Relaxed point defects in Mg2Ag5Ga3 (C2/c)

Each is one defect in a periodic cell, named by the atoms that it adds and removes. Nearby atoms may have rearranged, and its site needn't be the most stable one. Unless it was free, the lattice is the bulk crystal's, which may come from another functional.

One Mg vacancy (Ag30Ga18Mg11), relaxed in r2SCAN:
59
Lattice="-5.7056 -6.4009 5.4506 5.7056 -6.4009 -5.4506 -2.0387 0 16.4021" pbc="T T T"
Ag 2.381 -6.913 0.05
Ga 1.216 -1.827 0.636
Ag 1.167 -9.697 0.791
Ag 0.991 -4.386 0.78
Ga -0.161 -7.007 1.224
Ag -0.236 -12.257 1.326
Mg -1.477 -9.669 2.017
Ga -1.503 -1.827 2.057
Ag -1.604 -4.379 2.187
Ag -2.719 -6.988 2.665
Ag 2.122 -5.902 2.806
Ga 0.903 -10.967 3.366
Ag 0.705 -8.384 3.426
Mg 0.805 -3.153 3.482
Ga -0.487 -5.961 4.073
Ag -0.556 -0.509 4.115
Ga -1.938 -10.995 4.803
Mg -2.008 -3.064 4.833
Ag -1.826 -8.422 4.885
Ag -3.138 -5.861 5.382
Ag 1.809 -6.9 5.534
Mg 0.497 -9.702 6.135
Ag 0.332 -4.44 6.133
Ga 0.494 -1.86 6.163
Ag -0.859 -12.316 6.84
Ga -0.869 -6.839 6.855
Mg -2.215 -9.696 7.537
Ag -2.168 -4.422 7.606
Ga -2.322 -1.854 7.585
Ag -3.531 -6.935 8.157
Ag 1.473 -5.855 8.307
Ga 0.29 -11.014 8.842
Ag 0.137 -8.424 8.787
Mg 0.165 -3.145 8.903
Ga -1.196 -5.956 9.589
Ag -1.121 -0.516 9.557
Ga -2.556 -10.965 10.267
Ag -2.395 -8.389 10.26
Mg -2.529 -3.144 10.275
Ag -3.842 -5.941 10.897
Ag 1.051 -6.964 10.993
Mg -0.182 -9.656 11.626
Ag -0.112 -4.413 11.554
Ga -0.181 -1.858 11.614
Ag -1.465 -12.273 12.303
Ga -1.521 -6.941 12.368
Mg -2.957 -9.752 12.849
Ag -2.737 -4.419 12.939
Ga -2.882 -1.84 13.014
Ag -4.054 -7.033 13.699
Ag 0.659 -6.002 13.747
Ga -0.534 -10.819 14.339
Mg -0.506 -3.153 14.364
Ag -1.48 -8.351 14.743
Ag -1.849 -0.458 15.024
Ga -1.929 -5.766 15.091
Ga -3.111 -10.664 15.67
Mg -3.211 -3.093 15.709
Ag -4.421 -5.966 16.369
